Relaxed structures: Ca2Pt3Cu

In Ca2Pt3Cu, a fraction x of the Ca atoms was replaced by Ba. Every composition used one cell of 12 atoms with 4 of these sites, and the atoms and the lattice relaxed.

Ca2Pt3Cu (R-3m), relaxed in LDA (VASP):
{"group": "R-3m", "cell": {"a": 5.394, "c": 12.317}, "sites": [["Ca", "6c", 0, 0, 0.3749], ["Cu", "3a", 0, 0, 0], ["Pt", "9d", 0, 0.5, 0.5]]}

Ca2Pt3Cu (R-3m), relaxed in SCAN+rVV10 (VASP):
{"group": "R-3m", "cell": {"a": 5.385, "c": 12.442}, "sites": [["Ca", "6c", 0, 0, 0.3753], ["Cu", "3a", 0, 0, 0], ["Pt", "9d", 0, 0.5, 0.5]]}

Ca2Pt3Cu (R-3m), relaxed in r2SCAN+SOC (our DFT code):
{"group": "R-3m", "cell": {"a": 5.459, "c": 12.528}, "sites": [["Ca", "6c", 0, 0, 0.3749], ["Cu", "3a", 0, 0, 0], ["Pt", "9d", 0, 0.5, 0.5]]}

Ca2Pt3Cu (R-3m), relaxed in HSE06 (our DFT code):
{"group": "R-3m", "cell": {"a": 5.493, "c": 12.558}, "sites": [["Ca", "6c", 0, 0, 0.3747], ["Cu", "3a", 0, 0, 0], ["Pt", "9d", 0, 0.5, 0.5]]}

Ca2Pt3Cu (R-3m), relaxed in optB88-vdW (CP2K):
{"group": "R-3m", "cell": {"a": 5.521, "c": 12.633}, "sites": [["Ca", "6c", 0, 0, 0.3747], ["Cu", "3a", 0, 0, 0], ["Pt", "9d", 0, 0.5, 0.5]]}

BaCa3Pt6Cu2 (R3m), relaxed in PBEsol (our DFT code):
{"group": "R3m", "cell": {"a": 5.483, "c": 25.297}, "sites": [["Ba", "3a", 0, 0, 0.8125], ["Ca", "3a", 0, 0, 0.1886], ["Ca", "3a", 0, 0, 0.3124], ["Ca", "3a", 0, 0, 0.6862], ["Cu", "3a", 0, 0, 0.5006], ["Cu", "3a", 0, 0, 0.9997], ["Pt", "9b", 0.0028, 0.5014, 0.2523], ["Pt", "9b", 0.1674, 0.3347, 0.081]]}

BaCaPt3Cu (R3m), relaxed in r2SCAN (our DFT code):
{"group": "R3m", "cell": {"a": 5.608, "c": 12.882}, "sites": [["Ba", "3a", 0, 0, 0.3755], ["Ca", "3a", 0, 0, 0.6268], ["Cu", "3a", 0, 0, 0.999], ["Pt", "9b", 0.0018, 0.5009, 0.4996]]}

BaCaPt3Cu (R3m), relaxed in PBEsol (our DFT code):
{"group": "R3m", "cell": {"a": 5.541, "c": 12.813}, "sites": [["Ba", "3a", 0, 0, 0.3755], ["Ca", "3a", 0, 0, 0.6261], ["Cu", "3a", 0, 0, 0.9991], ["Pt", "9b", 0.0014, 0.5007, 0.4997]]}

BaCaPt3Cu (R3m), relaxed in LDA (VASP):
{"group": "R3m", "cell": {"a": 5.503, "c": 12.672}, "sites": [["Ba", "3a", 0, 0, 0.3756], ["Ca", "3a", 0, 0, 0.6262], ["Cu", "3a", 0, 0, 0.9991], ["Pt", "9b", 0.0013, 0.5007, 0.4997]]}

BaCaPt3Cu (R3m), relaxed in SCAN+rVV10 (VASP):
{"group": "R3m", "cell": {"a": 5.513, "c": 12.846}, "sites": [["Ba", "3a", 0, 0, 0.3759], ["Ca", "3a", 0, 0, 0.6252], ["Cu", "3a", 0, 0, 0.9992], ["Pt", "9b", 0.0017, 0.5008, 0.4999]]}

BaCaPt3Cu (R3m), relaxed in r2SCAN+SOC (our DFT code):
{"group": "R3m", "cell": {"a": 5.589, "c": 12.931}, "sites": [["Ba", "3a", 0, 0, 0.3755], ["Ca", "3a", 0, 0, 0.6261], ["Cu", "3a", 0, 0, 0.9991], ["Pt", "9b", 0.0018, 0.5009, 0.4998]]}

BaCaPt3Cu (R3m), relaxed in HSE06 (our DFT code):
{"group": "R3m", "cell": {"a": 5.61, "c": 12.952}, "sites": [["Ba", "3a", 0, 0, 0.3754], ["Ca", "3a", 0, 0, 0.6265], ["Cu", "3a", 0, 0, 0.9991], ["Pt", "9b", 0.0014, 0.5007, 0.4997]]}

BaCaPt3Cu (R3m), relaxed in optB88-vdW (CP2K):
{"group": "R3m", "cell": {"a": 5.664, "c": 13.117}, "sites": [["Ba", "3a", 0, 0, 0.3758], ["Ca", "3a", 0, 0, 0.6266], ["Cu", "3a", 0, 0, 0.9991], ["Pt", "9b", 0.0021, 0.5011, 0.4995]]}

Ba3CaPt6Cu2 (R3m), relaxed in PBEsol (our DFT code):
{"group": "R3m", "cell": {"a": 5.585, "c": 26.006}, "sites": [["Ba", "3a", 0, 0, 0.1872], ["Ba", "3a", 0, 0, 0.3133], ["Ba", "3a", 0, 0, 0.688], ["Ca", "3a", 0, 0, 0.8124], ["Cu", "3a", 0, 0, 0.0002], ["Cu", "3a", 0, 0, 0.4994], ["Pt", "9b", 0.0018, 0.5009, 0.7523], ["Pt", "9b", 0.1683, 0.3366, 0.5808]]}

Ba2Pt3Cu (R-3m), relaxed in r2SCAN (our DFT code):
{"group": "R-3m", "cell": {"a": 5.722, "c": 13.288}, "sites": [["Ba", "6c", 0, 0, 0.3743], ["Cu", "3a", 0, 0, 0], ["Pt", "9d", 0, 0.5, 0.5]]}

Ba2Pt3Cu (R-3m), relaxed in PBEsol (our DFT code):
{"group": "R-3m", "cell": {"a": 5.636, "c": 13.172}, "sites": [["Ba", "6c", 0, 0, 0.3746], ["Cu", "3a", 0, 0, 0], ["Pt", "9d", 0, 0.5, 0.5]]}

Ba2Pt3Cu (R-3m), relaxed in r2SCAN+SOC (our DFT code):
{"group": "R-3m", "cell": {"a": 5.704, "c": 13.336}, "sites": [["Ba", "6c", 0, 0, 0.3746], ["Cu", "3a", 0, 0, 0], ["Pt", "9d", 0, 0.5, 0.5]]}
